Relaxed point defects in AgCO2 (P21/c)

Each is one defect in a periodic cell, named by the atoms that it adds and removes. Nearby atoms may have rearranged, and its site needn't be the most stable one. Unless it was free, the lattice is the bulk crystal's, which may come from another functional.

One O vacancy (Ag24C24O47, charge -2), loosely relaxed in r2SCAN:
95
Lattice="-2.1537 -6.3079 9.2061 2.1537 -6.3079 -9.2061 10.0435 -6.3079 -0.0015" pbc="T T T"
O 8.001 -10.374 -8.149
Ag 2.431 -6.416 -7.722
Ag 4.171 -9.484 -5.983
Ag 7.716 -9.315 -5.983
O 9.472 -11.291 -5.726
O 6.311 -11.15 -5.679
O 5.218 -7.558 -5.562
O 1.67 -7.03 -5.487
C 9.012 -13.361 -4.595
C 9.557 -11.917 -4.623
C 6.398 -11.802 -4.604
C 5.791 -7.14 -4.507
C 2.456 -6.717 -4.508
C 3.164 -5.428 -4.465
Ag 2.045 -3.696 -3.653
O 10.01 -11.437 -3.554
O 4.249 -5.377 -3.645
O 9.113 -14.005 -3.513
O 3.569 -11.595 -3.54
O 6.969 -11.408 -3.545
O 2.589 -7.507 -3.489
O 5.876 -7.792 -3.418
Ag 4.446 -9.556 -3.178
Ag 8.01 -9.392 -3.169
Ag 1.323 -9.336 -3.23
Ag 6.734 -12.695 -1.455
Ag 3.565 -6.366 -1.519
Ag 9.766 -12.504 -1.427
Ag 6.444 -6.227 -1.402
Ag 3.025 -12.557 -1.299
O 2.004 -4.665 -1.191
O 7.489 -14.787 -1.069
O 5.248 -10.971 -1.054
O 1.919 -10.579 -1.093
O 0.606 -8.227 -1.085
O 5.245 -4.298 -1.09
O 0.828 -2.22 -1.075
O 8.52 -10.638 -1.031
O 4.166 -8.495 -0.993
O 7.382 -8.228 -0.971
C 8.684 -16.621 -0.084
C 2.064 -4.03 -0.103
C 8.068 -15.199 -0.029
C 4.63 -14.877 0.037
C 5.39 -10.301 0.004
C 8.621 -9.992 0.046
C 1.959 -9.896 -0.03
C 4.754 -8.891 0.047
C 1.24 -8.53 -0.032
C 5.294 -3.664 -0.003
C 1.369 -2.646 -0.027
C 7.99 -8.58 0.077
O 9.107 -17.093 1.005
O 6.024 -10.651 1.038
O 2.552 -10.229 1.036
O 1.349 -7.834 1.008
O 2.644 -4.405 0.956
O 8.176 -14.567 1.058
O 4.76 -14.206 1.098
O 9.184 -10.39 1.103
O 4.872 -8.239 1.122
O 8.111 -7.904 1.134
O 1.406 -2.064 1.098
Ag 6.963 -12.654 1.386
Ag 3.539 -6.408 1.394
Ag -0.102 -6.161 1.441
Ag 6.565 -6.18 1.461
Ag 3.141 -12.572 1.569
Ag 1.511 -10.682 3.008
Ag 8.853 -15.872 3.101
Ag 5.311 -9.497 3.243
Ag 8.906 -9.16 3.222
O 4.261 -11.462 3.504
O 7.65 -11.137 3.52
O 0.812 -5.039 3.514
O 6.554 -13.615 3.568
O 6.284 -7.473 3.561
O -0.374 -7.441 3.56
O 3.116 -7.374 3.576
C 7.102 -13.21 4.635
C 4.319 -12.09 4.608
C 7.744 -11.791 4.591
C 0.22 -7.091 4.62
C 3.624 -6.923 4.622
C 0.87 -5.683 4.598
O 4.952 -11.679 5.635
O 7.155 -13.844 5.718
O 8.322 -11.404 5.65
O 0.313 -7.75 5.685
O 3.69 -7.541 5.734
Ag 2.767 -9.547 5.809
Ag 5.767 -9.61 5.983
Ag 7.983 -12.73 7.799
O 6.563 -10.901 8.006
O 1.848 -8.23 8.204

One O vacancy (Ag24C24O47, charge -4), loosely relaxed in r2SCAN:
95
Lattice="-2.1537 -6.3079 9.2061 2.1537 -6.3079 -9.2061 10.0435 -6.3079 -0.0015" pbc="T T T"
O 8 -10.437 -8.138
Ag 2.682 -6.297 -8.022
Ag 4.141 -9.488 -5.956
Ag 7.691 -9.316 -5.985
O 9.407 -11.23 -5.681
O 6.276 -11.14 -5.687
O 5.196 -7.565 -5.533
O 1.641 -6.916 -5.515
C 9.022 -13.333 -4.584
C 9.529 -11.879 -4.597
C 6.385 -11.799 -4.62
C 2.47 -6.654 -4.557
C 5.804 -7.138 -4.501
C 3.229 -5.411 -4.527
O 6.953 -11.401 -3.562
O 2.64 -7.5 -3.571
O 4.294 -5.392 -3.648
Ag 2.053 -3.747 -3.631
O 9.132 -13.982 -3.505
O 3.592 -11.643 -3.493
O 9.982 -11.398 -3.523
O 5.923 -7.797 -3.416
Ag 1.361 -9.296 -3.254
Ag 4.439 -9.569 -3.156
Ag 8.027 -9.386 -3.157
Ag 3.651 -6.39 -1.57
Ag 6.632 -12.705 -1.443
Ag 9.678 -12.448 -1.398
Ag 6.536 -6.213 -1.414
O 2.185 -10.217 -1.154
O 2.083 -4.796 -1.183
Ag 2.719 -12.666 -1.098
O 5.265 -10.943 -1.07
O 0.515 -8.118 -1.062
O 5.29 -4.341 -1.094
O 7.494 -14.734 -1.042
O 8.368 -10.681 -1.002
O 4.34 -8.423 -1.016
O 7.417 -8.212 -0.999
O 0.573 -2.564 -0.995
C 8.561 -16.635 -0.086
C 2.062 -9.628 -0.053
C 2.092 -4.166 -0.085
C 8.061 -15.185 -0.009
C 4.781 -14.891 0.004
C 5.384 -10.305 0.004
C 4.846 -8.87 0.042
C 1.216 -8.359 -0.035
C 5.334 -3.707 -0.005
C 1.18 -2.936 0.039
C 8.476 -10.034 0.076
C 7.956 -8.595 0.076
O 2.744 -4.488 0.95
O 8.868 -17.197 1
O 2.628 -9.958 1.034
O 1.326 -7.616 0.979
O 8.184 -14.578 1.093
O 4.859 -14.272 1.111
O 5.943 -10.706 1.064
O 4.963 -8.238 1.13
O 8.062 -7.926 1.133
O 8.958 -10.46 1.158
O 1.092 -2.417 1.189
Ag 6.903 -12.689 1.393
Ag 3.644 -6.447 1.352
Ag 6.651 -6.175 1.461
Ag -0.212 -6.133 1.501
Ag 3.163 -12.689 1.566
Ag 1.643 -10.692 2.92
Ag 9.032 -15.99 3.046
Ag 5.321 -9.502 3.237
Ag 8.945 -9.069 3.189
O 4.247 -11.469 3.486
O 7.599 -11.099 3.522
O 6.543 -13.607 3.58
O 6.294 -7.454 3.574
O -0.403 -7.449 3.612
O 3.127 -7.381 3.555
O 0.776 -5.044 3.583
C 7.105 -13.189 4.634
C 4.318 -12.093 4.595
C 7.725 -11.757 4.584
C 3.645 -6.931 4.596
C 0.206 -7.11 4.667
C 0.865 -5.708 4.658
O 4.99 -11.678 5.6
O 8.317 -11.365 5.632
O 7.183 -13.83 5.712
O 0.312 -7.781 5.724
O 3.749 -7.558 5.698
Ag 2.768 -9.546 5.837
Ag 5.758 -9.576 5.993
Ag 7.979 -12.748 7.731
O 6.425 -10.877 7.983
O 2.177 -8.133 8.13

One O vacancy (Ag24C24O47, charge +1, atomic moments summing to 0.8 μB), loosely relaxed in r2SCAN:
95
Lattice="-2.1537 -6.3079 9.2061 2.1537 -6.3079 -9.2061 10.0435 -6.3079 -0.0015" pbc="T T T"
O 8.251 -10.668 -8.162
Ag 1.826 -6.102 -7.674
Ag 7.822 -9.417 -6.041
Ag 4.232 -9.563 -5.834
O 9.715 -11.443 -5.718
O 6.374 -11.162 -5.726
O 5.17 -7.559 -5.666
O 1.987 -7.381 -5.711
C 6.464 -11.821 -4.652
C 3.134 -5.529 -4.678
C 9.091 -13.465 -4.57
C 9.766 -12.071 -4.627
C 5.745 -7.178 -4.6
C 2.488 -6.938 -4.634
O 10.319 -11.667 -3.563
O 7.07 -11.458 -3.605
O 3.702 -5.148 -3.612
O 9.223 -14.132 -3.511
O 5.809 -7.824 -3.523
O 2.51 -7.545 -3.532
O 3.529 -11.716 -3.364
Ag 1.071 -3.332 -3.319
Ag 1.301 -9.452 -3.206
Ag 8.051 -9.498 -3.211
Ag 4.295 -9.553 -3.049
Ag 10.083 -12.783 -1.397
Ag 6.423 -12.472 -1.381
Ag 6.642 -6.514 -1.426
Ag 3.055 -6.175 -1.404
Ag 2.897 -13.076 -1.338
O 2.025 -4.078 -1.174
O 8.442 -16.916 -1.089
O 8.875 -10.884 -1.079
O 5.204 -10.63 -1.071
O 7.467 -14.422 -1.05
O 1.742 -11.085 -0.983
O 0.859 -8.518 -1.028
O 7.708 -8.464 -1.016
O 3.952 -8.228 -1.009
O 5.305 -4.701 -1.037
C 1.758 -1.953 -0.154
C 2.16 -3.455 -0.094
C 8.614 -16.252 -0.036
C 4.921 -15.175 -0.015
C 8.016 -14.825 0.011
C 1.996 -10.367 0.023
C 8.881 -10.28 0.026
C 5.258 -9.983 0.011
C 1.405 -8.925 0.036
C 4.569 -8.583 0.037
C 5.488 -4.002 -0.004
C 8.153 -8.905 0.082
O 0.647 -1.613 0.204
O 9.233 -16.646 0.992
O 2.696 -10.702 1.02
O 2.579 -3.871 1.013
O 4.888 -14.561 1.09
O 8.099 -14.198 1.103
O 9.43 -10.676 1.093
O 5.823 -10.37 1.07
O 1.509 -8.273 1.109
O 4.671 -7.909 1.096
O 8.068 -8.329 1.197
Ag 3.699 -12.679 1.345
Ag 6.755 -12.389 1.441
Ag 6.796 -6.453 1.391
Ag 0.335 -6.371 1.418
Ag 3.29 -6.065 1.425
Ag 8.643 -15.741 3.122
Ag 9.034 -9.472 3.195
Ag 2.319 -9.409 3.153
Ag 5.321 -9.48 3.257
O 4.204 -11.45 3.475
O 0.905 -11.193 3.451
O 7.552 -11.184 3.541
O 3.053 -7.296 3.544
O 6.465 -13.659 3.616
O -0.323 -7.5 3.598
O 6.283 -7.503 3.611
O 0.894 -5.113 3.656
C 4.25 -12.077 4.571
C 7.645 -11.828 4.617
C 3.634 -6.909 4.596
C 6.999 -13.235 4.674
C 0.192 -7.149 4.687
C 0.885 -5.768 4.738
O 4.778 -11.657 5.636
O 8.251 -11.45 5.661
O 3.72 -7.549 5.678
O 7.07 -13.857 5.777
O 0.176 -7.824 5.763
Ag 2.583 -9.509 5.951
Ag 5.534 -9.514 6.052
Ag 7.493 -12.51 7.76
O 2.358 -8.427 8.085

One O vacancy (Ag24C24O47, charge -1, atomic moments summing to 0.7 μB), loosely relaxed in r2SCAN:
95
Lattice="-2.1537 -6.3079 9.2061 2.1537 -6.3079 -9.2061 10.0435 -6.3079 -0.0015" pbc="T T T"
O 8.027 -10.407 -8.133
Ag 2.362 -6.39 -7.768
Ag 4.197 -9.475 -6.015
Ag 7.699 -9.317 -5.991
O 9.56 -11.324 -5.736
O 6.324 -11.167 -5.69
O 5.154 -7.481 -5.619
O 1.799 -7.084 -5.524
C 9.029 -13.365 -4.589
C 9.614 -11.934 -4.628
C 6.422 -11.812 -4.61
C 5.761 -7.107 -4.573
C 2.464 -6.746 -4.477
C 3.148 -5.431 -4.418
O 3.587 -11.575 -3.568
O 10.084 -11.473 -3.555
O 7.008 -11.414 -3.563
Ag 1.908 -3.645 -3.584
O 9.132 -14.009 -3.51
O 5.864 -7.77 -3.503
O 4.087 -5.299 -3.494
O 2.543 -7.511 -3.446
Ag 4.445 -9.538 -3.193
Ag 1.315 -9.367 -3.227
Ag 8.021 -9.406 -3.193
Ag 6.745 -12.677 -1.452
Ag 3.096 -12.587 -1.369
Ag 9.792 -12.553 -1.413
Ag 3.482 -6.375 -1.406
Ag 6.441 -6.268 -1.398
O 2.008 -4.609 -1.175
O 7.495 -14.783 -1.063
O 5.257 -10.951 -1.073
O 1.918 -10.651 -1.07
O 8.559 -10.665 -1.054
O 5.268 -4.348 -1.072
O 0.833 -2.177 -1.094
O 4.131 -8.499 -0.998
O 0.627 -8.286 -1.045
O 7.381 -8.266 -0.994
C 8.722 -16.6 -0.079
C 2.061 -3.97 -0.087
C 8.073 -15.191 -0.021
C 4.654 -14.918 0.037
C 5.383 -10.291 -0.008
C 1.924 -9.998 0.004
C 8.657 -10.014 0.02
C 4.726 -8.888 0.044
C 1.25 -8.605 0.009
C 5.321 -3.705 0.01
C 1.395 -2.569 -0.044
C 7.999 -8.61 0.051
O 9.259 -17.005 0.99
O 6.016 -10.641 1.028
O 2.616 -4.352 0.982
O 8.173 -14.556 1.066
O 4.763 -14.245 1.099
O 2.448 -10.381 1.095
O 9.239 -10.396 1.073
O 4.833 -8.238 1.12
O 1.364 -7.924 1.058
O 8.112 -7.934 1.111
O 1.47 -1.941 1.057
Ag 6.982 -12.63 1.371
Ag -0.045 -6.179 1.427
Ag 6.562 -6.221 1.449
Ag 3.211 -12.548 1.492
Ag 3.487 -6.388 1.453
Ag 8.753 -15.8 3.137
Ag 1.407 -10.607 3.075
Ag 5.38 -9.492 3.228
Ag 8.946 -9.201 3.207
O 4.168 -11.366 3.507
O 7.64 -11.14 3.509
O 0.826 -5.031 3.485
O 6.501 -13.598 3.553
O 6.304 -7.465 3.563
O -0.366 -7.437 3.554
O 3.106 -7.384 3.609
C 7.072 -13.211 4.616
C 4.283 -12.029 4.577
C 7.727 -11.797 4.579
C 0.245 -7.08 4.602
C 3.638 -6.928 4.641
C 0.889 -5.668 4.572
O 4.921 -11.66 5.606
O 8.308 -11.421 5.641
O 7.143 -13.858 5.69
O 0.365 -7.738 5.666
O 3.72 -7.532 5.759
Ag 2.681 -9.48 5.931
Ag 5.723 -9.59 5.986
Ag 7.952 -12.723 7.757
O 6.527 -10.916 8.035
O 1.882 -8.274 8.197

One O vacancy (Ag24C24O47, charge -3, atomic moments summing to 0.7 μB), loosely relaxed in r2SCAN:
95
Lattice="-2.1537 -6.3079 9.2061 2.1537 -6.3079 -9.2061 10.0435 -6.3079 -0.0015" pbc="T T T"
O 7.988 -10.415 -8.14
Ag 2.615 -6.341 -7.894
Ag 4.168 -9.494 -5.994
Ag 7.685 -9.316 -5.989
O 9.451 -11.253 -5.685
O 6.285 -11.151 -5.695
O 5.246 -7.575 -5.553
O 1.714 -6.993 -5.544
C 9.015 -13.34 -4.577
C 9.55 -11.889 -4.595
C 6.393 -11.804 -4.624
C 5.816 -7.147 -4.506
C 2.469 -6.697 -4.548
C 3.181 -5.396 -4.486
O 6.969 -11.406 -3.571
O 4.221 -5.348 -3.632
Ag 1.996 -3.704 -3.619
O 9.132 -13.991 -3.504
O 3.586 -11.625 -3.509
O 10.019 -11.421 -3.525
O 2.614 -7.497 -3.543
O 5.906 -7.785 -3.415
Ag 4.452 -9.574 -3.177
Ag 8.027 -9.392 -3.163
Ag 1.337 -9.32 -3.228
Ag 3.603 -6.403 -1.509
Ag 6.666 -12.707 -1.44
Ag 9.692 -12.466 -1.389
Ag 6.509 -6.214 -1.382
Ag 2.815 -12.606 -1.159
O 2.086 -4.755 -1.227
O 7.485 -14.763 -1.055
O 5.286 -10.948 -1.075
O 2.145 -10.3 -1.139
O 0.542 -8.143 -1.077
O 5.281 -4.34 -1.093
O 0.693 -2.433 -1.072
O 8.435 -10.649 -1.017
O 4.32 -8.438 -1.027
O 7.428 -8.198 -0.992
C 8.588 -16.644 -0.08
C 2.09 -4.129 -0.126
C 8.057 -15.2 -0.018
C 4.715 -14.893 0.003
C 5.399 -10.304 -0.002
C 2.05 -9.679 -0.044
C 4.838 -8.873 0.033
C 1.215 -8.4 -0.034
C 5.314 -3.698 -0.006
C 1.237 -2.853 -0.018
C 8.522 -10.014 0.069
C 7.973 -8.58 0.081
O 2.702 -4.479 0.923
O 8.886 -17.193 1.016
O 2.627 -9.994 1.039
O 1.312 -7.666 0.988
O 8.169 -14.581 1.078
O 4.797 -14.252 1.094
O 5.964 -10.698 1.058
O 9.006 -10.442 1.149
O 4.949 -8.238 1.118
O 8.074 -7.917 1.144
O 1.134 -2.348 1.138
Ag 6.911 -12.694 1.389
Ag 3.59 -6.454 1.388
Ag 3.127 -12.632 1.539
Ag 6.615 -6.178 1.465
Ag -0.186 -6.13 1.48
Ag 1.559 -10.695 2.934
Ag 8.96 -15.931 3.059
Ag 5.364 -9.507 3.224
Ag 8.923 -9.129 3.215
O 4.255 -11.455 3.502
O 7.619 -11.122 3.529
O 6.539 -13.615 3.583
O -0.385 -7.445 3.596
O 3.117 -7.393 3.577
O 6.286 -7.449 3.58
O 0.787 -5.034 3.56
C 7.102 -13.208 4.64
C 4.329 -12.079 4.602
C 7.731 -11.781 4.594
C 3.644 -6.934 4.61
C 0.868 -5.693 4.635
C 0.214 -7.097 4.653
O 4.963 -11.67 5.625
O 8.317 -11.393 5.647
O 7.17 -13.845 5.72
O 0.311 -7.758 5.717
O 3.749 -7.552 5.718
Ag 2.74 -9.516 5.882
Ag 5.776 -9.588 5.99
Ag 8.001 -12.74 7.789
O 6.487 -10.894 7.992
O 2.061 -8.179 8.131

One interstitial Ag atom (Ag25C24O48, charge +1), relaxed in r2SCAN:
97
Lattice="-2.1537 -6.3079 9.2061 2.1537 -6.3079 -9.2061 10.0435 -6.3079 -0.0015" pbc="T T T"
O 8.22 -10.499 -8.213
Ag 10.591 -12.498 -7.928
Ag 4.292 -9.486 -6.027
Ag 7.77 -9.339 -6.026
O 9.698 -11.378 -5.771
O 6.445 -11.197 -5.747
O 1.92 -7.295 -5.659
O 5.179 -7.453 -5.611
C 9.774 -11.997 -4.669
C 9.119 -13.4 -4.593
C 6.494 -11.813 -4.643
C 2.464 -6.903 -4.59
C 3.125 -5.498 -4.605
C 5.75 -7.08 -4.546
O 3.654 -11.586 -3.584
O 10.335 -11.574 -3.625
O 7.065 -11.418 -3.592
O 3.705 -5.126 -3.553
O 9.244 -14.048 -3.525
O 5.823 -7.723 -3.465
O 2.532 -7.546 -3.507
Ag 4.463 -9.525 -3.211
Ag 1.343 -9.445 -3.234
Ag 8.025 -9.425 -3.226
Ag 1.071 -3.184 -3.187
Ag 3.27 -12.689 -1.407
Ag 10.013 -12.69 -1.45
Ag 6.551 -12.554 -1.403
Ag 3.207 -6.294 -1.417
Ag 6.607 -6.392 -1.279
O 8.679 -16.974 -1.15
O 8.649 -10.876 -1.154
O 1.878 -4.478 -1.173
O 7.448 -14.572 -1.057
O 2.023 -10.818 -1.121
O 5.271 -10.731 -1.122
O 5.319 -4.538 -1.099
O 0.836 -8.404 -1.027
O 7.567 -8.383 -1.011
O 4.131 -8.292 -1.023
O 0.796 -1.976 -1.03
C 8.71 -16.338 -0.066
C 8.75 -10.254 -0.064
C 2.008 -3.837 -0.096
C 4.768 -15.078 -0.007
C 8.052 -14.947 -0.015
C 2.087 -10.186 -0.038
C 5.346 -10.103 -0.034
C 8.093 -8.861 0.031
C 1.388 -8.812 0.028
C 4.64 -8.734 0.041
C 5.436 -3.85 -0.05
C 1.374 -2.434 -0.004
O 2.628 -4.22 0.934
O 9.217 -16.765 1.021
O 2.675 -10.571 1.023
O 9.363 -10.637 0.972
O 5.946 -10.482 1.012
O 4.882 -14.446 1.078
O 8.141 -14.318 1.074
O 1.414 -8.215 1.141
O 1.498 -1.867 1.11
O 8.157 -8.304 1.162
O 4.602 -8.178 1.177
Ag 3.867 -12.521 1.413
Ag 6.877 -12.474 1.445
Ag 0.054 -6.376 1.411
Ag 2.983 -6.334 1.409
Ag 1.062 -12.398 1.554
Ag 5.755 -6.276 1.632
Ag 8.696 -15.729 3.223
Ag 5.466 -9.517 3.244
Ag 2.344 -9.385 3.214
Ag 9.118 -9.432 3.166
O 4.197 -11.353 3.536
O 7.607 -11.154 3.537
O 0.902 -11.137 3.526
O 0.887 -5.063 3.469
O 6.442 -13.594 3.599
O 6.328 -7.481 3.587
O -0.371 -7.44 3.589
O 3.081 -7.304 3.583
C 4.26 -11.989 4.63
C 7.685 -11.805 4.615
C 0.253 -7.074 4.627
C 3.667 -6.9 4.628
C 0.938 -5.683 4.568
C 7.002 -13.196 4.66
O 4.813 -11.585 5.685
O 8.291 -11.446 5.664
O 0.351 -7.722 5.702
O 3.753 -7.535 5.711
O 7.06 -13.828 5.75
Ag 5.622 -9.5 6.033
Ag 2.511 -9.424 6.01
Ag 7.763 -12.571 7.895
O 2.006 -8.388 8.164

One interstitial Ag atom (Ag25C24O48, charge -1), relaxed in r2SCAN:
97
Lattice="-2.1537 -6.3079 9.2061 2.1537 -6.3079 -9.2061 10.0435 -6.3079 -0.0015" pbc="T T T"
O 8.146 -10.507 -8.25
Ag 11.275 -12.615 -7.714
Ag 7.568 -9.458 -6.051
Ag 4.537 -9.431 -6.088
O 6.344 -11.374 -5.759
O 9.687 -11.173 -5.708
O 5.251 -7.31 -5.686
O 2.882 -5.025 -5.745
O 1.671 -7.422 -5.576
C 6.424 -12.007 -4.67
C 3.038 -5.669 -4.673
C 9.141 -13.226 -4.583
C 9.787 -11.819 -4.629
C 2.38 -7.068 -4.588
C 5.816 -6.934 -4.625
O 3.692 -5.283 -3.663
O 6.992 -11.606 -3.619
O 3.777 -11.52 -3.597
O 10.382 -11.442 -3.583
O 9.25 -13.873 -3.51
O 2.574 -7.747 -3.547
O 9.199 -7.741 -3.461
O 5.91 -7.583 -3.547
Ag 4.652 -9.475 -3.285
Ag 1.08 -9.508 -3.151
Ag 7.783 -9.525 -3.222
Ag 1.234 -3.096 -3.104
Ag 3.473 -6.366 -1.467
Ag 6.465 -12.693 -1.412
Ag 9.805 -12.538 -1.42
Ag 6.739 -6.236 -1.412
Ag 2.95 -12.667 -1.307
O 2.343 -10.292 -1.268
O 5.398 -10.759 -1.178
O 5.331 -4.477 -1.178
O 8.6 -17.062 -1.092
O 8.438 -10.785 -1.145
O 4.429 -8.279 -1.106
O 7.497 -8.277 -1.06
O 2.036 -4.742 -1.135
O 7.47 -14.619 -1.05
O 0.641 -8.227 -1.026
O 0.489 -2.553 -0.888
C 4.777 -15.046 -0.054
C 5.45 -10.153 -0.083
C 2.225 -9.778 -0.129
C 5.402 -3.831 -0.098
C 8.701 -16.388 -0.031
C 8.044 -15.006 0.004
C 8.477 -10.19 -0.035
C 7.919 -8.767 0.022
C 4.877 -8.742 -0.029
C 1.325 -8.546 -0.013
C 2.078 -4.114 -0.034
C 1.099 -2.966 0.137
O 2.823 -10.153 0.923
O 9.274 -16.732 1.038
Ag 1.626 -12.868 1.043
O 8.929 -10.653 1.049
O 5.94 -10.587 1.007
O 2.813 -4.392 0.957
O 4.817 -14.466 1.068
O 8.105 -14.39 1.1
O 4.89 -8.17 1.098
O 1.376 -7.903 1.079
O 7.895 -8.207 1.156
Ag 4.138 -12.31 1.324
O 0.946 -2.514 1.306
Ag 3.458 -6.438 1.401
Ag 6.381 -6.294 1.412
Ag 0.001 -6.203 1.432
Ag 6.942 -12.567 1.453
Ag 2.051 -9.513 3.108
Ag 8.94 -15.687 3.219
Ag 8.815 -9.504 3.233
Ag 5.67 -9.412 3.206
O 4.247 -11.17 3.49
O 0.849 -4.883 3.517
O 6.343 -13.752 3.622
O 7.503 -11.343 3.559
O 2.987 -7.479 3.552
O -0.328 -7.316 3.606
O 6.394 -7.319 3.581
C 7.597 -11.991 4.641
C 4.324 -11.839 4.56
C 3.62 -7.108 4.583
C 0.305 -6.945 4.635
C 0.979 -5.551 4.58
C 6.944 -13.394 4.677
O 4.916 -11.471 5.61
O 3.755 -7.77 5.643
O 8.175 -11.599 5.689
O 0.431 -7.606 5.702
Ag 2.271 -9.513 5.968
Ag 5.86 -9.455 6.028
Ag 8.068 -12.598 7.959
O 2.171 -8.275 8.074

One interstitial C atom (Ag24C25O48, charge +2), relaxed in r2SCAN:
97
Lattice="-2.1537 -6.3079 9.2061 2.1537 -6.3079 -9.2061 10.0435 -6.3079 -0.0015" pbc="T T T"
O 8.096 -10.487 -8.189
O 3.737 -8.09 -7.983
Ag 2.01 -6.235 -7.672
Ag 7.635 -9.441 -5.992
Ag 4.439 -9.447 -5.854
O 9.784 -11.27 -5.762
O 6.388 -11.321 -5.716
O 1.903 -7.484 -5.664
O 3.085 -5.062 -5.749
O 5.272 -7.412 -5.618
C 9.859 -11.894 -4.67
C 3.137 -5.688 -4.657
C 9.147 -13.272 -4.587
C 6.439 -11.938 -4.614
C 2.471 -7.083 -4.604
C 5.79 -6.984 -4.546
O 6.994 -11.528 -3.558
O 10.487 -11.516 -3.637
O 3.666 -5.266 -3.585
Ag 1.679 -3.363 -3.62
O 9.217 -13.893 -3.49
O 3.629 -11.511 -3.522
O 2.52 -7.698 -3.51
O 5.821 -7.594 -3.446
O 8.929 -7.497 -3.383
Ag 1.156 -9.479 -3.179
Ag 7.781 -9.461 -3.176
Ag 4.591 -9.502 -3.102
O 10.386 -9.02 -1.844
Ag 3.027 -12.685 -1.409
Ag 6.544 -12.657 -1.403
Ag 9.958 -12.568 -1.449
Ag 3.284 -6.369 -1.42
Ag 6.502 -6.339 -1.389
O 7.444 -14.687 -1.109
O 1.8 -10.803 -1.075
O 5.245 -4.463 -1.104
O 5.154 -10.893 -1.033
O 8.469 -10.868 -1.014
O 4.081 -8.422 -0.978
O 7.36 -8.393 -0.961
O 0.796 -8.311 -1.026
O 1.968 -4.494 -1.011
C 0.735 -1.921 -1.033
C 8.712 -16.46 -0.122
C 8.051 -15.059 -0.071
C 4.657 -15.029 0.015
C 1.944 -10.156 0.005
C 5.308 -10.22 0.023
C 8.657 -10.167 0.013
C 1.345 -8.715 0.033
C 5.343 -3.808 -0.029
C 4.671 -8.807 0.071
C 7.979 -8.765 0.072
C 2.096 -3.883 0.07
C 1.484 -2.443 0.212
O 9.302 -16.825 0.938
O 8.155 -14.405 1.004
O 2.521 -10.554 1.046
O 9.403 -10.466 0.996
O 4.771 -14.361 1.076
O 5.942 -10.58 1.055
O 4.774 -8.156 1.145
O 1.452 -8.085 1.12
O 8.123 -8.097 1.137
O 2.676 -4.245 1.124
Ag 6.837 -12.601 1.412
Ag 3.477 -12.534 1.448
Ag 6.728 -6.257 1.415
Ag 0.196 -6.209 1.387
Ag 3.495 -6.309 1.454
Ag 8.714 -15.62 3.018
Ag 8.79 -9.469 3.223
Ag 2.082 -9.426 3.243
Ag 5.528 -9.411 3.192
O 4.242 -11.28 3.482
O 7.551 -11.306 3.512
O -0.26 -7.338 3.51
O 0.926 -4.912 3.516
O 6.476 -13.771 3.59
O 3.028 -7.424 3.605
O 6.405 -7.361 3.576
C 4.281 -11.883 4.59
C 7.605 -11.92 4.61
C 0.279 -6.958 4.581
C 0.944 -5.561 4.596
C 6.892 -13.29 4.683
C 3.606 -7.024 4.654
O 4.808 -11.454 5.654
O 8.191 -11.529 5.659
O 0.339 -7.629 5.655
O 3.675 -7.645 5.748
Ag 5.791 -9.451 5.945
Ag 2.5 -9.548 6.028
Ag 7.895 -12.602 7.824
O 6.476 -10.821 8.023
O 1.848 -8.381 8.19

One interstitial C atom (Ag24C25O48, charge -2), loosely relaxed in r2SCAN:
97
Lattice="-2.1537 -6.3079 9.2061 2.1537 -6.3079 -9.2061 10.0435 -6.3079 -0.0015" pbc="T T T"
O 8.169 -10.553 -8.149
O 3.655 -8.122 -8.005
Ag 2.18 -6.374 -7.739
Ag 4.386 -9.34 -6.101
Ag 7.501 -9.445 -5.935
O 6.333 -11.341 -5.69
O 9.756 -11.168 -5.746
O 3.034 -5.124 -5.717
O 1.736 -7.468 -5.557
O 5.302 -7.326 -5.573
C 9.894 -11.838 -4.687
C 9.173 -13.205 -4.597
C 6.428 -11.985 -4.61
C 3.105 -5.747 -4.625
C 2.408 -7.126 -4.545
C 5.791 -6.885 -4.498
O 10.59 -11.514 -3.691
O 7.018 -11.602 -3.564
O 3.787 -11.442 -3.59
O 3.684 -5.338 -3.578
O 9.284 -13.831 -3.508
O 2.539 -7.787 -3.483
Ag 1.817 -3.311 -3.454
O 5.797 -7.483 -3.391
O 8.661 -7.466 -3.443
Ag 4.698 -9.441 -3.224
Ag 1.103 -9.57 -3.124
Ag 7.957 -9.591 -3.072
O 10.24 -9.022 -2.041
Ag 10.153 -12.47 -1.454
Ag 6.403 -12.637 -1.377
Ag 6.791 -6.358 -1.397
Ag 2.64 -12.943 -1.339
Ag 3.215 -6.305 -1.345
O 8.711 -16.981 -1.148
O 7.434 -14.607 -1.069
O 5.176 -10.785 -1.079
O 2.015 -10.719 -1.129
O 1.929 -4.503 -1.117
O 5.357 -4.534 -1.071
O 8.471 -10.958 -0.954
O 0.785 -8.324 -0.997
O 4.128 -8.312 -1.025
C 0.516 -2.04 -0.999
O 7.335 -8.512 -0.893
C 8.755 -16.336 -0.057
C 4.736 -15.099 0.044
C 8.05 -14.96 -0.024
C 5.251 -10.155 0.006
C 2.032 -10.128 -0.02
C 1.365 -8.737 0.044
C 4.653 -8.729 0.044
C 5.417 -3.878 0.005
C 1.968 -3.803 -0.024
C 8.543 -10.312 0.127
C 1.303 -2.52 0.063
C 7.911 -8.907 0.16
O 9.322 -16.714 1
O 8.126 -14.299 1.045
O 2.653 -4.207 1
O 4.756 -14.483 1.148
O 2.548 -10.558 1.051
O 5.78 -10.574 1.074
O 1.444 -8.113 1.14
O 4.715 -8.099 1.135
O 9.049 -10.74 1.207
O 7.966 -8.27 1.253
Ag 3.239 -12.684 1.385
Ag 6.61 -12.617 1.444
Ag 0.263 -6.229 1.375
Ag 3.442 -6.228 1.421
Ag 7.002 -6.24 1.382
Ag 8.882 -15.584 3.092
Ag 2.031 -9.479 3.245
Ag 5.566 -9.346 3.178
Ag 8.765 -9.501 3.278
O 6.559 -13.88 3.519
O 4.204 -11.176 3.537
O 0.838 -4.802 3.533
O 7.405 -11.289 3.552
O 2.988 -7.446 3.597
O -0.252 -7.265 3.58
O 6.387 -7.28 3.588
C 6.817 -13.332 4.641
C 7.542 -11.974 4.603
C 4.274 -11.78 4.637
C 3.617 -7.082 4.631
C 0.385 -6.892 4.601
C 0.999 -5.477 4.585
O 8.196 -11.641 5.63
O 0.592 -7.58 5.636
O 4.822 -11.346 5.692
O 3.764 -7.748 5.688
Ag 5.901 -9.39 5.99
Ag 2.503 -9.608 6.085
Ag 7.651 -12.681 7.999
O 2.084 -8.364 8.174
